Relaxed structures: Pnma SrCaSn(100) on I4/mmm Ba2ZrS4(001)

1 cell of SrCaSn(100) on 2 of Ba2ZrS4(001), with [010] along [010]; the film is strained by +3.2% and −3.5% in the plane and +0.5% along its normal. The learned potential PET-MAD placed the film on the substrate, for up to three pairs of terminations. DFT then relaxed up to 6 Å on each side of the interface, with the rest of the substrate held and the rest of the film rigid, and the same atoms of each slab alone.

The interface (12 Ba, 12 Ca, 24 S, 12 Sn, 12 Sr and 6 Zr atoms), relaxed in r2SCAN+rVV10:
78
Lattice="4.9585 0 0 0 9.917 0 0 0 61.44" pbc="T T F"
S 4.952 4.953 6.894
S 4.952 9.911 6.894
Ba 2.486 2.478 7.328
Ba 2.486 7.436 7.328
Zr 0.003 4.956 9.432
Zr 0.003 9.915 9.432
S 0.006 2.477 9.468
S 2.48 4.956 9.467
S 0.006 7.435 9.468
S 2.48 9.915 9.467
Ba 2.479 2.479 11.703
Ba 2.479 7.438 11.703
S 0 0 12.046
S 0 4.958 12.046
S 2.479 2.479 14.77
S 2.479 7.438 14.77
Ba 0 0 15.113
Ba 0 4.958 15.113
S 2.479 0 17.349
S 0 2.479 17.349
Zr 2.479 2.479 17.349
S 2.479 4.958 17.349
S 0 7.438 17.349
Zr 2.479 7.438 17.349
Ba 0 0 19.585
Ba 0 4.958 19.585
S 2.479 2.479 19.928
S 2.479 7.438 19.928
S 0 0 22.651
S 0 4.958 22.651
Ba 2.479 2.479 22.994
Ba 2.479 7.438 22.994
S 4.956 2.473 25.225
S 2.478 4.965 25.241
Zr 4.957 4.957 25.166
Zr 4.957 9.913 25.194
S 4.956 7.442 25.29
S 2.478 9.89 25.275
Ba 2.475 2.43 27.382
Ba 2.475 7.435 27.485
S 0.002 4.956 27.753
S 4.956 0.053 27.87
Sr 4.946 4.341 30.421
Ca 4.948 0.373 30.563
Sn 2.467 2.376 31.572
Sn 4.943 7.376 31.993
Ca 2.465 5.572 32.785
Sr 2.466 9.416 33.598
Sr 4.944 2.915 34.136
Ca 4.944 6.856 35.193
Sn 2.465 4.992 35.96
Sn 4.943 0.031 36.17
Ca 2.462 1.878 36.936
Sr 2.466 7.939 37.972
Sr 4.945 4.385 38.385
Ca 4.945 0.525 39.42
Sn 2.465 2.369 40.184
Sn 4.946 7.332 40.401
Ca 2.468 5.485 41.163
Sr 2.464 9.341 42.201
Sr 4.943 2.977 42.611
Ca 4.943 6.836 43.649
Sn 2.465 4.992 44.415
Sn 4.943 0.031 44.625
Ca 2.462 1.878 45.392
Sr 2.466 7.939 46.427
Sr 4.945 4.385 46.841
Ca 4.945 0.525 47.875
Sn 2.465 2.369 48.639
Sn 4.946 7.332 48.856
Ca 2.467 5.473 49.6
Sr 2.465 9.319 50.658
Sr 4.944 2.95 51.125
Ca 4.946 6.7 52.056
Sn 2.468 4.941 52.793
Sn 4.939 9.879 53.288
Ca 2.455 1.997 53.966
Sr 2.458 7.912 54.574

The strained slab of Pnma SrCaSn(100) alone (12 Ca, 12 Sn and 12 Sr atoms), relaxed in r2SCAN+rVV10:
36
Lattice="4.9585 0 0 0 9.917 0 0 0 38.4" pbc="T T F"
Sr 4.93 4.393 7.03
Ca 4.927 0.397 7.628
Sn 2.455 2.43 8.315
Sn 4.937 7.366 8.813
Ca 2.459 5.61 9.547
Sr 2.457 9.358 10.477
Sr 4.944 2.989 10.959
Ca 4.936 6.833 12.009
Sn 2.459 4.978 12.756
Sn 4.938 0.017 12.965
Ca 2.457 1.863 13.732
Sr 2.46 7.924 14.768
Sr 4.939 4.37 15.181
Ca 4.94 0.51 16.216
Sn 2.459 2.354 16.979
Sn 4.94 7.318 17.197
Ca 2.462 5.47 17.959
Sr 2.458 9.327 18.997
Sr 4.938 2.963 19.407
Ca 4.937 6.822 20.444
Sn 2.459 4.978 21.211
Sn 4.938 0.017 21.421
Ca 2.457 1.863 22.188
Sr 2.46 7.924 23.223
Sr 4.939 4.37 23.636
Ca 4.94 0.51 24.671
Sn 2.459 2.354 25.435
Sn 4.94 7.318 25.652
Ca 2.462 5.458 26.395
Sr 2.459 9.304 27.454
Sr 4.939 2.936 27.92
Ca 4.941 6.685 28.852
Sn 2.463 4.927 29.589
Sn 4.933 9.864 30.084
Ca 2.45 1.982 30.762
Sr 2.453 7.897 31.37
